Relaxed structures from a DFT study of these cases:
- Ge on In's site with added H near the interface of amorphous HfO2 on amorphous In2O3
- Ge on In's site near the interface of amorphous HfO2 on amorphous In2O3

They can include metastable forms and reference structures, such as a clean host or a free molecule. Learned potentials proposed many of the starting structures, and made any amorphous part.

A periodic cell (GeHf40In51O158, charge +4, net moment 1 μB), relaxed in r2SCAN:
250
Lattice="11 0 0 0 11 0 0 0 26.2338" pbc="T T T"
O 10.884 9.475 0.048
Hf 7.715 8.154 0.22
Hf 5.594 5.457 0.336
O 9.518 7.16 0.309
O 5.848 9.473 0.276
O 10.989 4.544 0.471
In 1.852 5.621 0.518
In 9.793 0.204 0.596
O 1.091 0.769 0.573
O 3.904 6.429 0.588
O 7.729 0.884 0.721
O 2.722 3.639 0.993
O 2.736 9.543 1.222
In 0.771 2.795 1.276
In 5.766 0.334 1.405
In 4.399 8.282 1.442
O 3.804 1.23 1.599
O 6.514 7.219 1.697
O 8.641 9.368 1.698
O 9.921 1.941 1.859
In 10.651 8.379 1.932
In 7.957 2.846 2.033
O 5.599 4.585 2.111
O 1.468 7.203 2.129
In 2.159 0.142 2.484
O 6.134 2.004 2.658
In 4.213 3.034 2.704
O 1.099 5.066 2.889
O 8.277 4.697 3.047
O 0.231 10.194 3.113
O 1.408 2.029 3.225
O 5.642 10.147 3.251
In 6.538 5.908 3.441
O 4.273 7.524 3.448
In 7.477 9.114 3.373
In 10.149 5.385 3.592
O 9.975 7.495 3.749
In 10.345 1.418 3.878
In 2.473 6.467 3.9
O 8.308 1.957 4.091
O 3.531 4.485 4.182
O 2.702 10.561 4.518
In 6.38 0.924 4.568
O 10.49 3.474 4.641
In 1.609 3.631 4.648
O 7.133 7.526 4.59
O 4.375 1.964 4.652
In 4.276 9.065 4.91
O 7.89 10.369 4.987
In 0.829 9.609 5.089
O 6.446 4.937 5.371
O 2.283 8.063 5.379
In 8.343 3.57 5.463
O 1.349 5.584 5.612
O 10.734 0.492 5.691
O 9.255 5.503 5.685
In 8.964 7.539 5.693
In 4.818 3.669 5.82
In 3.228 0.865 6.142
O 6.737 2.361 6.21
O 5.125 10.667 6.21
O 1.857 2.559 6.423
O 10.376 8.902 6.506
O 4.665 7.893 6.728
In 9.012 10.596 6.672
In 10.805 4.949 7.008
In 6.085 6.303 6.981
In 2.687 6.714 7.079
O 4.254 5.176 7.249
O 7.54 7.874 7.265
O 9.664 3.115 7.379
In 0.358 1.59 7.518
O 4.233 2.315 7.479
O 1.904 10.864 7.589
In 6.04 1.352 7.86
In 5.745 9.315 7.948
O 1.603 5.009 8.161
O 7.446 10.756 8.161
O 10.178 6.51 8.283
O 10.169 0.097 8.397
In 2.984 3.577 8.545
O 7.308 5.228 8.574
In 0.394 9.226 8.563
O 1.782 7.671 8.705
O 4.742 10.956 9.02
In 8.357 7.133 9.059
In 8.665 3.462 9.282
O 1.505 2.157 9.354
O 5.91 7.78 9.387
In 2.66 0.327 9.575
O 6.645 2.445 9.556
O 9.565 8.837 9.703
In 0.724 6.004 9.755
O 10.379 4.357 9.984
In 8.723 10.831 9.989
In 6.009 4.586 10.1
O 4.05 4.201 10.196
O 1.301 10.002 10.401
O 9.301 1.831 10.618
In 5.584 0.784 10.815
O 6.617 9.851 10.936
In 0.323 2.852 11.079
O 3.349 7.396 11.074
Ge 6.117 8.027 11.149
O 7.861 7.353 11.193
O 3.614 1.089 11.298
O 7.7 4.318 11.338
O 1.634 4.733 11.482
O 0.405 7.135 11.46
O 5.65 6.205 11.584
In 9.684 8.299 11.812
In 3.622 5.382 11.944
In 1.862 8.67 11.861
O 8.99 10.293 12.048
O 6.728 1.167 12.428
In 8.252 2.606 12.408
O 1.004 1.665 12.759
In 7.604 5.847 12.775
O 10.171 3.692 12.855
In 0.201 5.495 12.933
O 5.825 8.489 12.933
In 3.066 2.202 12.968
O 4.462 3.708 13.077
In 7.105 10.234 13.185
O 0.189 9.034 13.29
O 9.426 6.798 13.372
O 3.108 9.074 13.479
In 10.235 10.845 13.627
O 9.236 1.601 14.014
O 3.818 6.122 14.025
O 7.199 3.459 14.187
O 1.529 4.04 14.198
O 6.529 5.989 14.513
O 3.666 0.994 14.553
Hf 0.132 2.668 14.551
Hf 4.452 8.036 14.625
O 8.774 9.388 14.611
In 2.201 10.451 14.746
Hf 5.371 4.216 14.825
O 0.721 6.453 14.757
O 6.87 0.323 15.101
Hf 10.352 7.907 15.111
O 0.501 0.586 15.154
Hf 2.389 5.497 15.494
Hf 7.947 2.198 15.626
O 6.162 8.426 15.632
O 9.669 3.582 15.679
O 1.011 8.938 15.761
O 3.565 3.848 15.885
O 3.774 9.755 16.045
O 9.08 6.427 16.133
Hf 4.889 0.618 16.183
O 5.881 2.571 16.242
O 3.298 7.232 16.221
Hf 7.062 6.795 16.384
Hf 8.018 10.074 16.461
O 9.172 0.745 16.573
O 0.945 2.522 16.56
O 5.665 5.312 16.696
O 9.832 8.954 16.927
Hf 9.354 4.726 17.292
Hf 2.288 8.603 17.335
Hf 0.117 0.911 17.432
O 1.802 5.097 17.381
O 8.02 3.202 17.494
O 6.252 10.735 17.466
O 3.603 1.133 17.6
O 7.678 8.375 17.618
Hf 2.586 3.161 17.658
Hf 6.247 3.988 18.041
O 1.296 10.377 17.992
O 0.756 7.487 18.115
O 7.627 5.633 18.233
O 4.419 3.399 18.559
O 10.627 4.505 18.757
O 8.557 10.299 18.817
O 1.498 1.728 18.944
O 10.058 1.629 19.03
Hf 10.163 8.647 19.006
O 3.191 9.092 19.12
Hf 6.598 9.704 19.142
O 5.859 7.874 19.339
Hf 2.92 0.182 19.403
Hf 1.257 5.859 19.354
O 2.152 3.932 19.639
O 3.181 6.32 19.607
O 9.028 7.312 19.875
O 4.973 10.711 19.933
Hf 0.233 2.99 20.142
O 6.123 4.505 20.093
Hf 7.145 6.436 20.229
Hf 8.955 0.606 20.436
O 10.533 10.021 20.399
Hf 4.102 3.679 20.535
Hf 4.039 7.755 20.508
O 7.211 1.816 20.586
O 0.453 7.553 20.589
O 3.679 1.709 20.78
O 7.215 10.255 21.061
O 0.302 4.977 21.166
O 1.979 10.755 21.219
O 9.593 2.514 21.344
O 8.461 5.163 21.252
O 5.491 6.742 21.501
Hf 5.646 0.789 21.557
Hf 7.474 3.512 21.82
Hf 0.882 9.153 21.829
Hf 9.9 6.575 21.86
O 1.114 2.517 21.981
O 3.213 4.729 21.995
O 7.834 7.586 22.023
O 2.786 8.097 22.052
O 5.387 2.864 22.153
O 9.278 0.177 22.404
O 10.026 8.555 22.692
O 4.266 10.944 22.748
Hf 2.484 1.085 22.83
Hf 8.064 9.581 22.908
Hf 1.33 4.474 23.007
O 6.471 4.818 23.162
O 0.686 6.504 23.177
Hf 10.244 1.81 23.281
Hf 6.479 6.828 23.395
O 6.786 0.343 23.518
O 8.218 2.82 23.518
Hf 4.463 4.393 23.612
O 6.18 8.855 23.649
O 0.802 0.58 23.744
O 3.03 2.814 23.831
O 9.261 6.281 23.924
O 1.184 9.03 23.893
O 10.789 3.675 24.022
O 4.563 6.435 23.97
Hf 2.641 7.311 24.024
O 2.499 5.226 24.523
Hf 5.034 10.313 24.541
Hf 10.484 7.87 24.726
O 8.6 9.039 24.835
O 3.124 0.401 24.894
O 9.378 1.168 25.026
O 3.557 8.891 24.967
Hf 7.437 1.791 25.089
In 9.419 4.731 25.344
O 6.886 6.574 25.439
O 5.005 3.879 25.507
O 5.494 1.126 25.589
O 1.294 7.337 25.649
Hf 1.825 10.037 25.634
In 3.591 2.219 25.873
O 7.834 3.619 26.201

A periodic cell (GeHf40In51O158, net moment 1 μB), relaxed in r2SCAN:
250
Lattice="11 0 0 0 11 0 0 0 26.2338" pbc="T T T"
O 10.886 9.498 0.012
Hf 7.719 8.159 0.222
O 5.845 9.486 0.237
Hf 5.507 5.528 0.298
O 9.521 7.165 0.267
O 10.992 4.581 0.389
In 9.85 0.25 0.615
O 1.083 0.843 0.554
O 3.838 6.508 0.563
O 7.75 0.866 0.724
In 1.769 5.733 0.661
O 2.728 3.699 0.986
O 2.803 9.69 1.111
In 5.756 0.358 1.385
In 0.774 2.918 1.387
In 4.348 8.335 1.468
O 3.802 1.286 1.587
O 6.474 7.25 1.666
O 8.657 9.35 1.682
O 9.917 2.003 1.865
In 10.696 8.376 1.926
In 7.949 2.889 2.019
O 5.581 4.644 2.066
O 1.474 7.307 2.134
In 2.146 0.168 2.453
O 6.123 2.048 2.616
In 4.212 3.09 2.681
O 1.014 4.802 2.87
O 8.281 4.761 2.969
O 0.199 10.237 3.079
O 5.66 10.179 3.215
O 1.381 1.982 3.268
In 6.534 5.939 3.424
O 4.25 7.538 3.442
In 7.501 9.152 3.372
In 10.153 5.392 3.61
In 2.373 6.49 3.818
O 9.947 7.512 3.753
In 10.307 1.439 3.891
O 8.27 2.006 4.069
O 3.515 4.519 4.16
O 2.703 10.577 4.497
In 6.37 0.951 4.557
O 4.39 1.986 4.634
In 1.585 3.637 4.629
O 7.103 7.566 4.578
O 10.439 3.455 4.758
In 4.259 9.059 4.919
O 7.9 10.419 4.983
In 0.807 9.636 5.053
O 2.255 8.088 5.341
O 6.435 4.954 5.364
In 8.329 3.574 5.516
O 1.285 5.622 5.548
O 10.72 0.515 5.695
O 9.204 5.533 5.66
In 8.93 7.569 5.711
In 4.797 3.696 5.8
In 3.251 0.877 6.135
O 6.746 2.351 6.229
O 5.125 10.662 6.206
O 1.9 2.594 6.404
O 10.359 8.935 6.491
O 4.635 7.905 6.746
In 8.995 10.611 6.699
In 10.766 5.004 6.974
In 6.06 6.311 7.019
In 2.651 6.744 7.017
O 4.203 5.197 7.21
O 7.497 7.922 7.277
In 0.366 1.677 7.483
O 4.253 2.353 7.481
O 9.662 3.178 7.451
O 1.917 10.927 7.593
In 6.065 1.397 7.918
In 5.713 9.326 7.997
O 1.559 5.043 8.13
O 10.061 6.493 8.291
O 7.463 10.773 8.263
O 10.212 0.182 8.366
In 2.994 3.651 8.523
In 0.448 9.318 8.524
O 7.28 5.241 8.576
O 1.731 7.711 8.605
O 4.735 0.021 9.024
In 8.265 7.226 9.129
O 1.501 2.239 9.338
In 8.721 3.602 9.358
O 5.917 7.79 9.442
In 2.666 0.432 9.58
O 6.659 2.468 9.619
In 0.688 6.112 9.694
O 9.644 8.925 9.662
In 8.868 10.946 9.986
O 10.433 4.467 10.12
In 6.034 4.55 10.134
O 4.04 4.329 10.157
O 1.376 10.04 10.398
O 9.391 1.914 10.64
In 5.522 0.821 10.878
In 0.381 2.902 11.116
O 8.02 7.378 11.186
Ge 5.5 7.981 11.231
O 5.997 9.759 11.217
O 3.569 1.258 11.314
O 3.701 7.59 11.251
O 7.759 4.352 11.362
O 0.583 7.194 11.462
O 1.711 4.759 11.574
O 5.726 6.122 11.601
In 9.791 8.304 11.765
In 2.041 8.718 11.83
In 3.672 5.463 11.964
O 8.913 10.247 11.998
O 6.866 1.08 12.345
In 8.264 2.64 12.426
In 7.624 6.041 12.73
O 0.981 1.646 12.777
O 10.216 3.708 12.908
In 0.226 5.524 12.931
In 3.014 2.31 13.053
O 4.5 3.735 13.079
O 5.89 8.22 13.131
In 7.031 10.095 13.142
O 0.245 9.099 13.275
O 9.539 6.847 13.407
O 3.198 9.119 13.52
In 10.173 10.832 13.596
O 9.242 1.6 14.014
O 3.936 6.092 14.119
O 7.142 3.329 14.178
O 1.609 3.944 14.238
O 3.643 1.016 14.581
Hf 0.129 2.641 14.565
O 6.754 5.878 14.595
O 8.77 9.349 14.589
Hf 4.488 8.055 14.719
Hf 5.42 4.237 14.818
O 0.774 6.403 14.776
In 2.208 10.445 14.761
O 6.843 0.272 15.083
Hf 10.452 7.961 15.132
O 0.463 0.532 15.159
Hf 2.438 5.471 15.521
Hf 7.928 2.149 15.638
O 9.659 3.578 15.669
O 6.218 8.393 15.736
O 1.207 8.828 15.687
O 3.601 3.819 15.918
O 3.832 9.742 16.068
Hf 4.899 0.594 16.18
O 9.195 6.485 16.247
O 5.893 2.552 16.289
O 3.362 7.17 16.32
Hf 7.133 6.782 16.452
Hf 8.033 9.998 16.454
O 9.124 0.737 16.564
O 0.91 2.453 16.586
O 5.684 5.317 16.718
O 9.977 9.214 16.843
Hf 9.38 4.699 17.287
Hf 0.096 0.79 17.389
O 1.774 5.049 17.376
Hf 2.279 8.534 17.358
O 8.031 3.185 17.496
O 6.242 10.689 17.457
O 3.637 1.137 17.62
Hf 2.576 3.106 17.652
O 7.757 8.328 17.744
O 1.463 10.394 17.883
Hf 6.241 3.955 18.023
O 0.682 7.472 18.11
O 7.643 5.585 18.251
O 4.403 3.402 18.563
O 10.62 4.445 18.77
Hf 9.939 8.595 18.811
O 8.494 10.327 18.791
O 1.49 1.665 18.946
O 10.066 1.56 19.011
Hf 6.569 9.65 19.114
O 3.162 9.03 19.188
Hf 2.915 0.135 19.377
Hf 1.22 5.819 19.361
O 5.821 7.822 19.386
O 2.133 3.88 19.635
O 3.156 6.257 19.586
O 9.05 7.184 19.884
O 4.961 10.7 19.9
Hf 0.236 2.922 20.127
O 6.123 4.457 20.091
Hf 7.135 6.388 20.224
O 10.507 9.888 20.239
Hf 8.947 0.569 20.403
Hf 4.089 3.643 20.53
Hf 4.024 7.662 20.526
O 7.207 1.774 20.569
O 0.5 7.413 20.634
O 3.66 1.677 20.782
O 7.197 10.216 21.036
O 0.291 4.902 21.173
O 1.93 10.727 21.209
O 9.587 2.462 21.321
O 8.434 5.113 21.278
Hf 5.632 0.749 21.53
O 5.478 6.646 21.535
Hf 0.851 9.079 21.738
Hf 7.453 3.463 21.816
Hf 9.899 6.516 21.834
O 1.096 2.454 21.982
O 3.205 4.708 21.975
O 7.808 7.571 21.981
O 5.379 2.823 22.14
O 2.777 8.033 22.061
O 9.331 0.102 22.351
O 10.014 8.509 22.636
O 4.261 10.9 22.718
Hf 2.485 1.049 22.816
Hf 8.05 9.542 22.874
Hf 1.322 4.435 23.016
O 6.471 4.76 23.189
O 0.625 6.436 23.217
Hf 10.242 1.763 23.265
Hf 6.527 6.776 23.4
O 6.789 0.295 23.488
O 8.219 2.741 23.485
Hf 4.445 4.389 23.613
O 6.17 8.809 23.629
O 0.825 0.573 23.807
O 3.004 2.808 23.809
O 1.157 9.011 23.831
O 9.174 6.273 23.886
O 10.754 3.636 23.988
O 4.602 6.413 24.035
Hf 2.634 7.292 24.035
O 2.515 5.218 24.48
Hf 5.043 10.288 24.533
Hf 10.473 7.86 24.692
O 8.584 9.007 24.794
O 3.155 0.422 24.858
O 3.532 8.907 24.907
O 9.376 1.091 24.993
Hf 7.451 1.754 25.09
In 9.408 4.737 25.31
O 6.902 6.553 25.45
O 4.981 3.887 25.51
O 5.503 1.127 25.563
O 1.276 7.346 25.616
Hf 1.797 10.087 25.559
In 3.553 2.239 25.874
O 7.875 3.559 26.151

A periodic cell (GeHf40In51O158, charge +3), relaxed in r2SCAN:
250
Lattice="11 0 0 0 11 0 0 0 26.2338" pbc="T T T"
O 10.896 9.517 0.021
Hf 5.41 5.493 0.177
O 9.519 7.215 0.306
Hf 7.732 8.217 0.255
O 5.837 9.514 0.264
O 10.936 4.585 0.422
O 1.099 0.862 0.544
In 9.812 0.241 0.621
O 3.792 6.523 0.581
O 7.724 0.904 0.738
In 1.712 5.741 0.723
O 2.719 3.72 0.974
O 2.8 9.714 1.133
In 0.77 2.903 1.34
In 5.744 0.383 1.398
In 4.344 8.351 1.426
O 3.806 1.319 1.595
O 8.675 9.444 1.714
O 9.925 1.997 1.861
O 6.583 7.481 1.863
In 10.669 8.421 1.937
In 7.957 2.867 1.986
O 5.578 4.71 1.991
O 1.427 7.346 2.161
In 2.156 0.197 2.451
O 6.124 2.087 2.642
In 4.231 3.131 2.661
O 1.024 4.837 2.867
O 8.264 4.686 3.063
O 0.212 10.271 3.099
O 1.386 2.006 3.256
O 5.634 10.218 3.281
In 6.532 5.944 3.387
O 4.228 7.553 3.402
In 7.427 9.062 3.351
In 10.149 5.407 3.577
O 9.87 7.515 3.728
In 2.377 6.513 3.799
In 10.337 1.44 3.877
O 8.298 1.943 4.071
O 3.536 4.529 4.152
In 6.391 0.951 4.548
O 2.708 10.604 4.507
O 4.39 1.988 4.648
In 1.608 3.648 4.601
O 7.054 7.515 4.677
O 10.458 3.477 4.771
In 4.241 9.093 4.843
In 0.812 9.643 5.041
O 7.85 10.33 5.014
O 6.42 4.921 5.316
O 2.242 8.106 5.323
In 8.303 3.599 5.406
O 1.329 5.627 5.538
O 10.745 0.526 5.694
O 9.197 5.542 5.654
In 8.937 7.582 5.696
In 4.797 3.685 5.808
In 3.232 0.904 6.125
O 6.765 2.352 6.229
O 5.127 10.729 6.279
O 1.899 2.624 6.412
O 10.359 8.945 6.476
O 4.648 7.934 6.613
In 9.01 10.634 6.658
In 10.787 4.955 6.899
In 6.081 6.36 6.867
In 2.666 6.745 6.981
O 4.245 5.216 7.213
O 7.501 7.936 7.312
In 0.366 1.678 7.479
O 4.246 2.325 7.51
O 9.684 3.16 7.457
O 1.946 10.93 7.607
In 5.744 9.353 7.846
In 6.051 1.347 7.879
O 1.562 5.026 8.11
O 10.139 6.487 8.199
O 10.218 0.168 8.341
O 7.474 10.762 8.255
In 2.962 3.62 8.498
O 7.291 5.253 8.527
In 0.452 9.302 8.494
O 1.749 7.711 8.568
In 8.384 7.159 9.051
O 5.618 7.752 9.199
O 4.812 10.979 9.204
O 1.48 2.212 9.34
In 8.712 3.605 9.318
In 2.669 0.396 9.593
O 6.605 2.485 9.569
O 9.646 8.914 9.637
In 0.705 6.095 9.656
In 5.997 4.561 10.009
In 8.891 10.944 9.953
O 10.361 4.511 10.146
O 4.032 4.213 10.164
O 1.36 10.013 10.389
O 9.358 1.917 10.611
Ge 5.056 7.659 10.819
In 5.421 1.159 10.896
In 0.344 2.904 11.084
O 3.351 7.292 11.102
O 7.969 7.324 11.057
O 7.648 4.299 11.328
O 3.464 1.295 11.356
O 0.474 7.138 11.423
O 5.604 6.133 11.546
O 1.618 4.673 11.551
O 5.436 9.213 11.64
In 9.708 8.271 11.74
In 1.914 8.657 11.838
In 3.567 5.264 12.001
O 8.954 10.244 11.97
O 6.923 0.942 12.165
In 8.264 2.623 12.427
In 7.601 6.004 12.62
O 0.859 1.559 12.744
O 10.169 3.677 12.908
In 0.128 5.515 12.891
O 5.834 8.791 13.021
O 4.488 3.632 13.06
In 2.916 2.27 13.157
O 0.218 9.051 13.241
O 9.45 6.852 13.366
In 7.297 10.274 13.379
In 10.416 10.935 13.38
O 3.117 9.084 13.46
O 9.217 1.514 14.005
O 3.833 6.095 14.034
O 7.118 3.207 14.153
O 1.608 3.838 14.189
O 6.668 5.812 14.427
O 3.665 0.959 14.585
Hf 0.066 2.627 14.604
O 0.719 6.344 14.737
Hf 4.352 8.048 14.708
O 8.852 9.399 14.65
Hf 5.424 4.165 14.798
In 2.217 10.415 14.797
Hf 10.424 7.966 15.144
O 6.901 0.314 15.16
O 0.495 0.537 15.159
O 6.194 8.311 15.352
Hf 2.402 5.436 15.493
Hf 7.948 2.142 15.686
O 9.615 3.579 15.668
O 1.188 8.811 15.705
O 3.585 3.798 15.874
O 3.831 9.692 16.079
Hf 4.913 0.601 16.226
O 9.132 6.457 16.169
O 5.892 2.547 16.294
Hf 7.101 6.789 16.324
O 3.34 7.135 16.285
Hf 8.111 10.012 16.544
O 9.186 0.752 16.624
O 0.888 2.484 16.589
O 5.705 5.299 16.631
O 9.914 9.014 16.939
Hf 9.342 4.729 17.306
Hf 0.128 0.822 17.434
O 1.793 5.037 17.365
Hf 2.31 8.523 17.386
O 8.023 3.191 17.528
O 6.277 10.759 17.481
O 3.599 1.107 17.605
O 7.391 8.35 17.574
Hf 2.576 3.099 17.653
Hf 6.24 3.987 18.019
O 1.39 10.324 17.957
O 0.764 7.424 18.112
O 7.619 5.621 18.22
O 4.405 3.401 18.535
O 10.615 4.461 18.757
O 8.536 10.202 18.806
O 1.49 1.656 18.943
O 10.062 1.552 19.031
Hf 10.159 8.598 18.966
Hf 6.555 9.634 19.113
O 3.187 9.004 19.206
Hf 2.917 0.114 19.415
Hf 1.249 5.795 19.361
O 5.804 7.837 19.501
O 2.13 3.864 19.62
O 3.184 6.228 19.613
O 9.013 7.264 19.837
O 4.961 10.718 19.885
Hf 0.22 2.928 20.133
O 6.118 4.48 20.075
Hf 7.125 6.405 20.241
Hf 8.937 0.551 20.417
O 10.546 9.971 20.357
Hf 4.093 3.648 20.511
O 7.208 1.779 20.568
O 0.453 7.492 20.593
Hf 4.026 7.627 20.597
O 3.655 1.679 20.78
O 7.194 10.22 21.032
O 0.302 4.935 21.153
O 1.973 10.701 21.229
O 9.576 2.472 21.325
O 8.447 5.13 21.264
Hf 5.632 0.757 21.52
O 5.476 6.61 21.618
Hf 7.473 3.466 21.81
Hf 0.872 9.097 21.822
Hf 9.879 6.547 21.851
O 1.087 2.459 21.973
O 3.199 4.703 21.951
O 7.815 7.57 21.987
O 5.382 2.846 22.116
O 2.755 7.992 22.117
O 9.283 0.13 22.374
O 10.007 8.528 22.671
O 4.267 10.899 22.715
Hf 2.493 1.061 22.813
Hf 8.033 9.553 22.89
Hf 1.312 4.447 23.003
O 6.508 4.745 23.222
O 0.555 6.434 23.227
Hf 10.236 1.76 23.269
O 6.777 0.294 23.491
O 8.222 2.744 23.485
Hf 6.6 6.751 23.46
Hf 4.454 4.381 23.563
O 6.18 8.787 23.662
O 0.818 0.544 23.769
O 3 2.812 23.795
O 9.081 6.294 23.909
O 1.168 8.99 23.887
O 10.756 3.638 23.99
Hf 2.651 7.284 24.106
O 4.667 6.36 24.169
O 2.523 5.221 24.438
Hf 5.046 10.292 24.529
Hf 10.459 7.87 24.725
O 3.149 0.425 24.843
O 8.588 9.047 24.819
O 9.368 1.107 25.009
O 3.546 8.901 24.961
Hf 7.434 1.76 25.081
In 9.391 4.711 25.283
O 4.966 3.824 25.46
O 5.492 1.116 25.567
O 6.882 6.589 25.568
O 1.252 7.301 25.633
Hf 1.8 10.11 25.578
In 3.533 2.234 25.862
O 7.856 3.563 26.144

A periodic cell (GeHf40In51O158, charge +1), relaxed in r2SCAN:
250
Lattice="11 0 0 0 11 0 0 0 26.2338" pbc="T T T"
O 10.914 9.516 0.029
Hf 5.391 5.551 0.192
Hf 7.731 8.233 0.238
O 5.864 9.527 0.229
O 9.525 7.22 0.299
O 10.962 4.596 0.398
O 1.106 0.861 0.546
In 9.831 0.25 0.606
O 3.789 6.595 0.616
O 7.737 0.906 0.719
In 1.712 5.774 0.776
O 2.718 3.742 0.981
O 2.828 9.711 1.145
In 5.747 0.405 1.367
In 0.77 2.921 1.359
In 4.403 8.396 1.537
O 3.793 1.327 1.575
O 8.679 9.442 1.688
O 9.925 2.003 1.843
O 6.549 7.484 1.842
In 7.956 2.884 1.988
O 5.545 4.746 2.002
In 10.657 8.432 1.966
O 1.421 7.368 2.22
In 2.156 0.194 2.466
O 6.104 2.11 2.606
In 4.201 3.152 2.65
O 0.996 4.841 2.86
O 8.238 4.716 3.058
O 0.204 10.267 3.121
O 5.626 10.192 3.172
O 1.373 2.006 3.261
In 7.443 9.073 3.339
In 6.505 5.97 3.412
O 4.237 7.562 3.5
In 10.132 5.418 3.612
O 9.807 7.518 3.73
In 10.307 1.424 3.866
In 2.365 6.524 3.863
O 8.27 1.953 4.028
O 3.481 4.562 4.15
In 6.34 0.938 4.502
O 2.688 10.576 4.497
O 4.321 2.026 4.586
In 1.558 3.654 4.622
O 10.413 3.466 4.715
O 7.028 7.557 4.684
O 7.879 10.379 4.913
In 4.253 9.08 4.972
In 0.815 9.661 5.099
O 6.39 4.966 5.326
In 8.286 3.592 5.395
O 2.253 8.101 5.402
O 1.24 5.631 5.55
O 10.707 0.524 5.691
O 9.18 5.53 5.675
In 8.89 7.566 5.739
In 4.764 3.713 5.772
In 3.199 0.915 6.095
O 6.692 2.393 6.13
O 5.098 10.741 6.136
O 1.827 2.607 6.417
O 10.331 8.926 6.478
In 8.981 10.623 6.624
O 4.644 7.965 6.814
In 6.052 6.338 6.941
In 10.734 4.951 6.98
In 2.619 6.745 7.058
O 4.191 5.23 7.192
O 4.216 2.368 7.435
O 9.631 3.121 7.411
O 7.477 7.901 7.365
In 0.322 1.621 7.516
O 1.873 10.909 7.546
In 6.01 1.346 7.762
O 7.415 10.781 8.026
O 1.547 5.033 8.125
In 5.764 9.337 8.058
O 10.07 6.476 8.271
O 10.132 0.122 8.385
In 2.936 3.606 8.505
O 7.229 5.252 8.546
O 1.681 7.696 8.634
In 0.362 9.279 8.566
O 4.706 -0.001 8.952
In 8.296 7.144 9.16
O 1.489 2.172 9.34
In 8.681 3.481 9.318
In 2.67 0.354 9.538
O 6.638 2.462 9.457
O 5.83 7.838 9.548
In 0.655 6.055 9.713
O 9.599 8.86 9.722
O 10.398 4.37 10.017
In 8.694 10.83 9.997
In 6 4.509 10.063
O 4.019 4.201 10.155
O 1.383 9.99 10.386
O 9.32 1.833 10.637
O 6.793 10.252 10.729
In 5.619 0.964 10.753
In 0.334 2.854 11.102
O 3.632 1.146 11.244
O 8.025 7.226 11.204
O 3.57 7.408 11.249
Ge 5.355 7.696 11.221
O 7.713 4.238 11.297
O 1.628 4.717 11.503
O 0.502 7.142 11.469
O 5.676 5.976 11.638
In 9.724 8.268 11.845
In 1.961 8.649 11.839
In 3.584 5.302 11.977
O 9.019 10.264 12.106
In 8.273 2.576 12.437
O 6.613 1.294 12.519
In 7.705 5.843 12.718
O 1.04 1.667 12.769
O 5.738 8.538 12.756
O 10.193 3.686 12.881
In 3.095 2.149 12.977
In 0.234 5.497 12.975
In 7.043 10.269 12.966
O 4.478 3.66 13.081
O 0.272 9.026 13.309
O 9.525 6.768 13.443
O 3.162 9.102 13.478
In 10.207 10.765 13.713
O 9.281 1.577 14.027
O 3.864 6.09 14.044
O 7.253 3.418 14.222
O 1.567 4.008 14.226
O 6.605 5.931 14.458
O 3.685 0.949 14.558
Hf 0.16 2.639 14.555
Hf 4.462 8.036 14.64
O 8.872 9.285 14.656
Hf 5.437 4.192 14.795
O 0.785 6.407 14.818
In 2.227 10.413 14.76
O 6.927 0.25 15.056
O 0.522 0.542 15.175
Hf 10.456 7.924 15.201
O 6.248 8.4 15.425
Hf 2.454 5.461 15.512
Hf 7.972 2.118 15.641
O 9.701 3.547 15.699
O 1.196 8.863 15.754
O 3.611 3.797 15.89
O 3.858 9.707 16.059
Hf 4.944 0.583 16.168
O 5.913 2.529 16.236
O 9.127 6.426 16.197
Hf 7.103 6.792 16.348
O 3.418 7.172 16.27
Hf 8.059 9.955 16.453
O 9.188 0.687 16.579
O 0.96 2.463 16.573
O 5.719 5.287 16.657
O 9.908 8.997 16.962
Hf 9.367 4.693 17.294
Hf 0.142 0.819 17.411
O 1.852 5.048 17.394
Hf 2.371 8.548 17.352
O 6.302 10.761 17.449
O 8.038 3.159 17.505
O 3.63 1.095 17.581
Hf 2.617 3.093 17.637
O 7.416 8.338 17.619
Hf 6.27 3.962 18.018
O 1.396 10.333 17.988
O 0.814 7.44 18.114
O 7.634 5.597 18.239
O 4.446 3.364 18.548
O 10.651 4.463 18.75
O 8.554 10.211 18.825
O 1.514 1.663 18.943
O 10.077 1.568 19.007
Hf 10.192 8.613 18.961
Hf 6.586 9.656 19.097
O 3.226 9.015 19.203
Hf 1.287 5.806 19.347
Hf 2.943 0.128 19.393
O 5.832 7.863 19.532
O 2.163 3.867 19.625
O 3.224 6.224 19.637
O 9.058 7.258 19.841
O 4.989 10.753 19.867
Hf 0.252 2.935 20.116
O 6.139 4.483 20.078
Hf 7.153 6.413 20.224
Hf 8.961 0.557 20.401
O 10.567 9.989 20.367
Hf 4.112 3.66 20.511
O 7.23 1.793 20.563
O 0.489 7.511 20.602
Hf 4.051 7.642 20.604
O 3.671 1.691 20.789
O 7.201 10.236 21.038
O 0.327 4.951 21.148
O 2.005 10.705 21.225
O 9.606 2.482 21.31
O 8.462 5.144 21.274
Hf 5.65 0.768 21.51
O 5.498 6.606 21.623
Hf 7.486 3.478 21.805
Hf 9.903 6.563 21.841
Hf 0.894 9.115 21.827
O 1.111 2.475 21.97
O 3.219 4.708 21.962
O 7.836 7.585 21.978
O 5.403 2.853 22.121
O 2.78 8.002 22.13
O 9.294 0.143 22.366
O 10.027 8.54 22.674
O 4.292 10.909 22.711
Hf 2.514 1.067 22.804
Hf 8.049 9.564 22.88
Hf 1.329 4.461 22.997
O 6.525 4.747 23.234
O 0.57 6.443 23.235
Hf 10.258 1.771 23.252
O 6.801 0.295 23.499
O 8.241 2.747 23.473
Hf 6.624 6.755 23.451
Hf 4.47 4.393 23.575
O 0.831 0.545 23.738
O 6.197 8.79 23.652
O 3.022 2.817 23.8
O 9.09 6.305 23.902
O 1.181 8.993 23.899
O 10.768 3.649 23.977
Hf 2.664 7.292 24.116
O 4.686 6.374 24.183
O 2.542 5.23 24.432
Hf 5.063 10.296 24.527
Hf 10.473 7.879 24.731
O 3.156 0.429 24.841
O 8.605 9.057 24.815
O 3.56 8.917 24.944
O 9.393 1.113 24.994
Hf 7.457 1.764 25.071
In 9.406 4.725 25.28
O 5.5 1.144 25.546
O 4.96 3.865 25.486
O 6.897 6.592 25.563
O 1.267 7.308 25.649
Hf 1.828 10.103 25.597
In 3.535 2.25 25.86
O 7.884 3.561 26.135
